Relaxed structures from a DFT study of an O vacancy near the interface of amorphous HfO2 on amorphous InGa3Zn2O8

They can include metastable forms and reference structures, such as a clean host or a free molecule. Learned potentials proposed many of the starting structures, and made any amorphous part.

A reaction's end (Ga30H2Hf40In10O159Zn20, charge +2), relaxed in HSE06:
261
Lattice="11 0 0 0 11 0 0 0 25.96" pbc="T T T"
Ga 0.919 4.829 0.188
O 0.687 1.313 0.334
Ga 1.848 9.332 0.547
O 4.305 10.98 0.643
O 4.547 5.729 0.719
O 0.658 7.957 0.757
O 10.31 5.812 0.921
O 3.501 8.457 0.893
Zn 4.778 1.88 1.003
In 9.758 2.451 1.082
O 7.719 9.952 1.319
Zn 7.305 0.848 1.723
O 1.862 5.476 1.683
O 7.21 5.86 1.709
Zn 7.106 7.958 1.804
In 9.784 9.823 1.846
O 1.016 10.333 1.91
Ga 1.402 1.276 2.109
O 6.233 2.621 2.136
Zn 5.724 4.583 2.096
Ga 4.511 9.777 2.091
O 3.153 2.014 2.174
Ga 0.525 6.746 2.257
O 9.078 7.778 2.334
O 0.584 3.008 2.354
In 3.471 6.772 2.44
O 9.348 0.872 2.457
O 8.904 3.717 2.546
Ga 8.909 5.601 2.548
Zn 2.651 3.827 2.709
O 5.222 8.08 2.859
O 5.762 0.054 2.977
O 1.71 7.851 3.134
O 4.234 4.934 3.376
O 3.324 10.165 3.447
O 10.6 5.768 3.534
Zn 7.555 2.865 3.633
Zn 4.024 0.998 3.71
Ga 1.494 9.661 3.713
Ga 0.163 4.043 3.857
O 1.148 0.75 4.045
O 10.267 9.656 3.981
O 8.184 6.065 4.298
In 10.052 0.8 4.488
In 9.029 7.975 4.486
Ga 6.717 10.661 4.478
O 1.89 4.258 4.552
Ga 5.416 7.907 4.714
O 7.074 8.899 4.676
O 7.975 0.999 4.923
O 3.445 6.93 4.88
O 10.242 2.954 5.015
O 6.585 3.589 5.088
Ga 3.428 5.09 5.147
O 3.65 1.968 5.266
Ga 7.179 5.224 5.537
O 1.58 9.338 5.569
O 5.861 6.465 5.714
O 5.821 0.243 5.975
In 1.853 1.295 5.989
Zn 5.017 2.947 6.137
Ga 2.728 8.066 6.107
O 4.531 8.732 6.349
O 10.745 0.335 6.525
O 9.678 7.929 6.454
Ga 7.362 1.167 6.745
Zn 10.979 9.336 6.664
Ga 10.382 3.421 6.781
O 4.019 4.564 6.83
Ga 4.674 10.426 7.124
O 0.971 2.64 7.318
O 7.854 5.24 7.281
O 10.445 5.166 7.269
O 2.96 0.067 7.392
Zn 5.585 7.243 7.415
O 8.993 2.363 7.526
O 6.212 2.357 7.572
Ga 9.023 6.665 7.612
O 1.967 7.487 7.679
O 8.2 10.803 7.76
Ga 9.823 0.673 8.12
Zn 0.852 5.944 8.173
O 7.312 7.698 8.234
In 7.59 3.65 8.646
Ga 4.134 4.71 8.749
O 0.33 9.848 8.661
O 5.671 10.477 8.662
Ga 7.333 9.468 8.827
O 4.455 6.697 8.899
Ga 2.118 10.399 8.89
Zn 1.709 2.667 9.021
Zn 5.312 1.639 9.23
O 3.672 2.947 9.214
O 10.09 6.936 9.203
Ga 2.752 7.458 9.416
O 2.271 5.529 9.526
O 5.925 4.671 9.575
O 3.367 9.234 9.571
O 9.823 1.038 9.941
O 1.879 0.809 10.014
Ga 10.623 8.699 9.971
O 7.065 2.116 10.052
O 8.842 9.364 10.09
In 6.204 6.663 10.213
O 8.738 4.221 10.446
O 6.267 8.839 10.489
O 1.251 7.892 10.601
O 0.983 3.221 10.724
Ga 9.442 5.922 10.675
Ga 4.747 9.976 10.672
O 4.688 0.803 10.868
Ga 8.234 0.996 10.884
Zn 0.343 0.417 11.048
O 8.041 6.914 11.209
In 3.129 2.06 11.328
Ga 1.708 4.919 11.253
Zn 7.111 3.508 11.556
O 10.919 5.449 11.638
Ga 7.829 8.843 11.608
O 3.291 4.089 11.771
O 10.941 9.603 11.87
In 10.168 3.213 11.956
O 5.07 6.582 11.963
O 7.528 10.748 12.039
O 8.298 2.108 12.418
O 4.328 9.471 12.397
Ga 1.033 8.087 12.508
Ga 4.576 4.992 12.628
O 10.82 1.263 12.7
O 2.009 6.396 12.825
O 5.88 3.731 12.975
O 2.58 1.17 13.134
Zn 5.53 8.128 13.101
O 7.438 8.443 13.349
O 0.899 3.669 13.395
Zn 10.252 10.498 13.432
O 9.35 4.486 13.538
O 10.48 7.449 13.466
Zn 3.239 10.357 13.633
Hf 7.22 0.789 13.828
Hf 0.156 5.544 13.83
O 1.96 8.694 14.1
Hf 1.08 1.909 14.227
Zn 8.785 7.527 14.345
O 4.278 5.235 14.472
O 8.708 10.846 14.639
Hf 3.105 6.966 14.685
O 4.902 7.972 14.937
O 7.347 2.483 14.991
Hf 5.73 3.894 15.103
O 5.99 10.741 15.132
H 4.641 2.121 15.2
O 0.365 10.975 15.163
O 10.199 2.328 15.277
O 1.625 5.735 15.282
Hf 8.897 3.979 15.454
O 3.035 10.69 15.544
H 3.181 2.562 15.557
O 7.162 5.175 15.553
O 10.117 5.617 15.656
O 2.243 2.677 15.804
O 8.074 7.893 16.077
Hf 9.694 0.666 16.198
Hf 6.235 8.712 16.295
Hf 1.444 9.473 16.276
Hf 4.63 0.462 16.486
O 2.682 7.751 16.57
O 10.967 7.942 16.725
Hf 0.646 6.015 17.015
O 5.429 3.931 17.095
O 0.217 3.817 17.187
O 8.476 4.162 17.502
O 5.59 7.217 17.52
O 10.406 10.257 17.498
O 4.917 9.735 17.553
O 6.137 1.162 17.69
Hf 6.87 5.551 17.747
Hf 1.954 3.094 17.848
Hf 9.185 8.404 17.77
O 7.596 9.725 17.842
O 9.42 1.632 17.935
O 3.606 1.768 17.944
O 2.319 5.085 17.986
O 2.316 9.977 17.956
Hf 3.671 8.089 18.41
O 1.074 1.44 18.593
O 8.286 6.767 18.625
Hf 5.431 2.788 18.837
Hf 9.956 3.523 18.762
O 10.792 5.692 18.898
O 1.721 7.607 19.12
Hf 6.704 0.021 19.339
Hf 10.332 0.327 19.286
Hf 2.847 0.325 19.446
O 6.162 4.731 19.412
O 10.13 8.389 19.588
O 3.894 6.452 19.656
O 7.1 2.094 19.859
O 1.087 3.708 19.923
Hf 1.836 5.695 19.917
O 4.825 0.907 20.014
O 3.643 9.415 20.037
O 8.884 4.445 20.159
O 8.575 10.786 20.181
O 0.971 10.638 20.289
O 10.059 2.051 20.419
O 4.265 3.4 20.401
Hf 9.476 6.401 20.415
Hf 0.89 8.675 20.667
O 6.328 9.765 20.967
O 2.493 1.554 21.112
Hf 4.78 5.295 21.15
O 0.409 6.673 21.309
O 8.154 7.636 21.339
Hf 7.702 3.284 21.383
Hf 0.714 2.328 21.492
O 2.704 5.539 21.725
Hf 4.529 9.016 21.871
Hf 8.236 9.58 21.867
Hf 4.315 1.988 22.026
O 6.648 4.875 21.982
O 5.386 7.144 21.996
O 10.362 9.431 21.999
O 2.4 8.357 22.077
O 9.115 5.545 22.372
O 6.31 2.13 22.52
O 4.315 10.936 22.518
O 4.294 3.945 22.885
Hf 7.291 6.63 22.934
O 8.762 2.784 23.002
O 0.538 3.514 23.044
Hf 1.724 6.715 23.099
O 0.512 0.945 23.173
O 7.302 8.659 23.507
O 8.781 10.717 23.537
Hf 10.789 10.158 23.808
Hf 9.684 4.395 23.916
O 3.222 1.684 23.999
O 0.419 8.18 23.952
O 4.345 8.896 24.015
Hf 7.152 2.173 24.447
O 3.194 6.337 24.387
O 0.38 5.764 24.494
O 5.868 5.938 24.469
Hf 1.322 2.185 24.64
O 8.611 6.437 24.649
Hf 3.973 10.83 24.551
O 6.129 0.272 24.686
Hf 4.209 4.462 24.778
O 1.942 10.26 24.929
O 8.086 3.884 25.118
Hf 7.565 9.941 25.163
O 5.458 2.972 25.397
O 2.382 3.818 25.441
Hf 10.27 7.338 25.386
Hf 4.708 7.436 25.375
O 10.739 3.469 25.502
O 9.69 9.378 25.541
Zn 7.279 5.475 25.816
O 8.256 1.247 25.898
O 6.377 8.342 25.952

A reaction's end (Ga30H2Hf40In10O159Zn20, charge +2), relaxed in HSE06:
261
Lattice="11 0 0 0 11 0 0 0 25.96" pbc="T T T"
O 6.385 8.35 0.002
Ga 0.922 4.854 0.185
O 0.671 1.309 0.335
Ga 1.854 9.329 0.552
O 4.327 10.98 0.642
O 4.549 5.737 0.698
O 0.69 7.933 0.747
O 10.303 5.827 0.925
O 3.51 8.461 0.889
Zn 4.778 1.885 0.992
In 9.763 2.445 1.09
O 7.71 9.96 1.339
Zn 7.3 0.854 1.743
O 1.858 5.472 1.692
O 7.207 5.858 1.705
Zn 7.1 7.954 1.814
In 9.774 9.826 1.867
O 1.007 10.322 1.914
Ga 1.395 1.263 2.11
O 6.229 2.612 2.141
Zn 5.73 4.575 2.094
Ga 4.515 9.772 2.091
O 3.146 2.002 2.159
Ga 0.524 6.744 2.265
O 9.071 7.774 2.34
O 0.58 2.991 2.368
In 3.472 6.762 2.427
O 9.341 0.873 2.477
O 8.901 3.715 2.541
Ga 8.908 5.597 2.543
Zn 2.637 3.812 2.699
O 5.216 8.068 2.857
O 5.759 0.045 2.99
O 1.713 7.848 3.132
O 4.23 4.915 3.357
O 3.321 10.162 3.44
O 10.598 5.76 3.538
Zn 7.565 2.861 3.636
Zn 4.033 0.996 3.693
Ga 1.499 9.654 3.717
Ga 0.152 4.031 3.864
O 10.249 9.642 3.999
O 1.141 0.731 4.05
O 8.178 6.042 4.296
In 10.043 0.782 4.508
O 1.884 4.234 4.548
In 9.01 7.955 4.493
Ga 6.704 10.637 4.492
Ga 5.401 7.881 4.712
O 7.058 8.874 4.677
O 7.966 0.962 4.947
O 3.442 6.898 4.868
O 10.21 2.942 5.009
O 6.587 3.567 5.087
Ga 3.43 5.056 5.133
O 3.662 1.968 5.244
Ga 7.177 5.201 5.541
O 1.565 9.301 5.567
O 5.86 6.443 5.709
O 5.811 0.198 6
In 1.867 1.301 5.971
Zn 5.032 2.918 6.137
Ga 2.705 8.02 6.098
O 4.508 8.695 6.343
O 10.735 0.315 6.539
O 9.646 7.896 6.464
Zn 10.95 9.308 6.641
Ga 7.358 1.108 6.769
Ga 10.356 3.38 6.78
O 4.024 4.533 6.814
Ga 4.651 10.38 7.135
O 0.98 2.653 7.276
O 10.419 5.127 7.273
O 7.841 5.197 7.287
O 2.945 0.053 7.366
Zn 5.557 7.217 7.406
O 8.989 2.311 7.543
O 6.21 2.31 7.58
Ga 9.023 6.61 7.617
O 1.938 7.43 7.659
O 8.186 10.738 7.782
Ga 9.812 0.6 8.149
Zn 0.84 5.889 8.164
O 7.28 7.636 8.273
O 0.272 9.812 8.648
In 7.596 3.596 8.658
Ga 4.127 4.682 8.73
O 5.652 10.393 8.681
Ga 2.064 10.365 8.837
O 4.432 6.654 8.88
Ga 7.333 9.409 8.872
Zn 1.674 2.645 8.995
Zn 5.301 1.639 9.233
O 3.648 2.925 9.196
O 10.054 6.897 9.22
Ga 2.725 7.415 9.402
O 5.918 4.618 9.548
O 2.244 5.49 9.521
O 3.331 9.196 9.467
O 1.836 0.779 9.954
O 9.786 0.979 9.964
Ga 10.597 8.67 9.99
O 7.063 2.051 10.068
O 8.81 9.308 10.146
In 6.226 6.615 10.162
O 8.707 4.19 10.468
O 6.26 8.795 10.536
O 1.234 7.859 10.592
Ga 4.719 9.941 10.561
O 0.94 3.179 10.696
Ga 9.412 5.895 10.696
O 4.657 0.763 10.83
Ga 8.214 0.929 10.941
Zn 0.342 0.403 11.057
Ga 1.667 4.862 11.232
In 3.092 2.021 11.271
O 8.013 6.873 11.271
Zn 7.081 3.457 11.556
O 10.891 5.4 11.64
Ga 7.8 8.786 11.7
O 3.24 4.035 11.773
O 5.011 6.501 11.846
O 10.934 9.575 11.86
In 10.133 3.169 11.983
O 7.56 10.677 12.138
O 4.201 9.371 12.24
O 8.23 2.068 12.457
Ga 0.995 8.062 12.504
Ga 4.529 4.949 12.599
O 10.749 1.238 12.674
O 1.975 6.371 12.827
Zn 5.431 8.058 12.913
O 2.51 1.098 13.023
O 5.864 3.735 12.969
O 0.874 3.637 13.392
O 10.417 7.404 13.418
Zn 10.235 10.475 13.43
O 7.323 8.338 13.457
Zn 3.225 10.331 13.486
O 9.356 4.411 13.602
Hf 0.129 5.51 13.812
Hf 7.262 0.776 13.924
O 1.909 8.65 14.11
Hf 1.086 1.86 14.221
O 4.291 5.266 14.438
Zn 8.766 7.413 14.415
Hf 3.04 6.934 14.661
O 8.721 10.793 14.705
O 4.821 7.944 14.759
H 4.646 2.031 14.898
O 7.311 2.529 15.027
H 3.942 2.28 15.133
Hf 5.863 4.061 15.076
O 0.394 10.9 15.064
O 5.938 10.745 15.179
O 10.17 2.199 15.301
O 1.611 5.674 15.283
O 3.14 10.63 15.368
O 7.272 5.289 15.54
Hf 9.021 3.887 15.563
O 10.07 5.686 15.636
O 2.267 2.477 15.699
Hf 6.188 8.646 15.971
O 8.099 8.095 16.119
Hf 1.556 9.552 16.227
Hf 9.758 0.511 16.308
O 2.746 7.791 16.574
Hf 4.495 0.253 16.714
O 0.031 7.974 16.671
O 5.473 3.935 17.023
Hf 0.62 6.022 16.984
O 0.146 3.875 17.114
O 5.621 7.159 17.329
Hf 1.997 3.069 17.514
O 8.499 4.178 17.536
O 10.941 10.337 17.483
O 5.26 9.594 17.567
O 6.106 1.135 17.712
Hf 9.366 8.472 17.746
Hf 6.957 5.619 17.751
O 2.781 10.26 17.766
O 9.574 1.677 17.941
O 8.459 10.301 17.886
O 3.671 1.847 17.956
O 2.278 5.038 17.974
Hf 3.783 8.083 18.393
O 8.331 6.897 18.609
O 1.183 1.649 18.653
Hf 5.439 2.856 18.792
Hf 10.064 3.528 18.824
O 10.8 5.821 18.861
O 1.78 7.704 19.094
Hf 10.217 0.263 19.285
Hf 6.746 0.168 19.421
O 6.154 4.809 19.366
Hf 2.83 0.487 19.481
O 3.932 6.469 19.591
O 10.166 8.579 19.596
O 7.109 2.175 19.843
Hf 1.823 5.743 19.88
O 4.844 0.962 20.046
O 3.642 9.454 20.016
O 0.858 3.907 20.138
O 8.887 4.49 20.125
O 0.999 10.69 20.182
O 10.059 2.025 20.421
O 4.319 3.437 20.404
Hf 9.5 6.43 20.419
O 8.541 10.941 20.39
Hf 0.963 8.754 20.666
O 6.351 9.79 20.952
Hf 4.788 5.335 21.133
O 2.491 1.659 21.172
O 0.416 6.758 21.28
Hf 7.741 3.338 21.399
O 8.204 7.667 21.354
Hf 0.684 2.389 21.508
O 2.72 5.616 21.681
Hf 4.548 9.071 21.844
Hf 8.268 9.609 21.914
O 6.654 4.91 21.96
O 5.406 7.188 21.965
O 10.412 9.507 22.009
Hf 4.332 2.049 22.05
O 2.417 8.411 22.1
O 9.12 5.533 22.354
O 6.336 2.174 22.518
O 4.321 10.98 22.515
O 4.292 3.998 22.884
Hf 7.299 6.655 22.929
O 8.784 2.805 23.013
O 0.533 3.532 23.104
Hf 1.728 6.752 23.09
O 0.528 0.968 23.2
O 7.312 8.674 23.526
O 8.804 10.727 23.587
Hf 10.817 10.189 23.838
Hf 9.696 4.419 23.938
O 3.241 1.714 24.031
O 0.416 8.199 23.956
O 4.372 8.924 24.002
O 3.198 6.364 24.372
Hf 7.165 2.189 24.454
O 0.389 5.789 24.495
O 5.879 5.967 24.454
O 8.626 6.438 24.634
Hf 3.983 10.85 24.552
O 6.139 0.29 24.68
Hf 1.328 2.208 24.654
Hf 4.211 4.487 24.792
O 1.955 10.265 24.939
O 8.091 3.896 25.13
Hf 7.571 9.96 25.189
O 5.468 2.993 25.396
Hf 10.273 7.358 25.394
Hf 4.716 7.464 25.358
O 10.742 3.489 25.53
O 2.39 3.845 25.452
O 9.699 9.385 25.579
Zn 7.279 5.493 25.808
O 8.253 1.252 25.912
